Relaxed surfaces of CaIn2 (P63/mmc)

Miller indices refer to the conventional cell with roughly a = 4.9 Å, c = 7.8 Å. A slab's termination, or an adsorbate's site, needn't be the most stable one. Unless it was free, the lattice is the bulk crystal's, which may come from another functional.

A (10-12) slab (6 Ca and 12 In atoms), relaxed in r2SCAN with the first 10 atoms held:
18
Lattice="4.8986 0 0 0 11.5276 0 0 0 22.293" pbc="T T F"
In 0 7.787 6.606
In 2.449 2.094 6.694
Ca 2.449 9.929 6.915
Ca 0 4.223 6.972
In 2.449 6.536 7.543
In 0 0.815 7.641
In 0 9.742 9.132
In 2.449 4.505 9.704
Ca 2.449 0.839 9.897
Ca 0 6.603 9.897
In 0 2.975 10.094
In 2.449 9.19 10.648
In 0 0.911 12.235
In 2.449 6.618 12.162
Ca 2.449 3.213 12.824
Ca 0 9.044 12.868
In 0 5.337 13.094
In 2.449 11.186 13.173

A (10-12) slab with N added as an adsorbate (12 Ca, 24 In and 1 N atoms), relaxed in r2SCAN with the first 20 atoms held:
37
Lattice="9.7973 0 0 0 11.5276 0 0 0 22.293" pbc="T T F"
In 0 7.787 6.606
In 4.899 7.787 6.606
In 2.449 2.094 6.694
In 7.348 2.094 6.694
Ca 2.449 9.929 6.915
Ca 7.348 9.929 6.915
Ca 0 4.223 6.972
Ca 4.899 4.223 6.972
In 2.449 6.536 7.543
In 7.348 6.536 7.543
In 0 0.815 7.641
In 4.899 0.815 7.641
In 0 9.742 9.132
In 4.899 9.742 9.132
In 2.449 4.505 9.704
In 7.348 4.505 9.704
Ca 2.449 0.839 9.897
Ca 7.348 0.839 9.897
Ca 0 6.603 9.897
Ca 4.899 6.603 9.897
In 0 2.922 9.999
In 4.899 2.959 10.062
In 2.435 9.238 10.714
In 7.362 9.238 10.714
In 2.518 6.611 12.116
In 7.279 6.611 12.116
In 4.899 1.017 12.294
In 0 1.19 12.416
Ca 2.264 3.29 12.941
Ca 7.534 3.29 12.941
Ca 0 9.125 12.93
Ca 4.899 9.114 12.893
In 0 5.536 13.11
N 0 3.413 13.187
In 4.899 5.271 13.15
In 2.443 11.24 13.16
In 7.354 11.24 13.16

A (10-12) slab with N added as an adsorbate (12 Ca, 24 In and 1 N atoms), relaxed in r2SCAN with the first 20 atoms held:
37
Lattice="9.7973 0 0 0 11.5276 0 0 0 22.293" pbc="T T F"
In 0 7.787 6.606
In 4.899 7.787 6.606
In 2.449 2.094 6.694
In 7.348 2.094 6.694
Ca 2.449 9.929 6.915
Ca 7.348 9.929 6.915
Ca 0 4.223 6.972
Ca 4.899 4.223 6.972
In 2.449 6.536 7.543
In 7.348 6.536 7.543
In 0 0.815 7.641
In 4.899 0.815 7.641
In 0 9.742 9.132
In 4.899 9.742 9.132
In 2.449 4.505 9.704
In 7.348 4.505 9.704
Ca 2.449 0.839 9.897
Ca 7.348 0.839 9.897
Ca 0 6.603 9.897
Ca 4.899 6.603 9.897
In 0.007 2.986 10.072
In 4.891 2.986 10.072
In 2.449 9.003 10.554
In 7.348 9.215 10.712
In 2.449 6.505 12.1
In 5.015 0.964 12.206
In 9.68 0.968 12.21
In 7.348 6.63 12.152
Ca 2.452 3.25 12.826
Ca 7.345 3.244 12.878
Ca 0.23 9.071 12.889
Ca 4.668 9.072 12.889
N 2.449 9.457 12.853
In 2.449 0.033 13.107
In 4.915 5.345 13.109
In 9.781 5.341 13.108
In 7.348 11.131 13.277
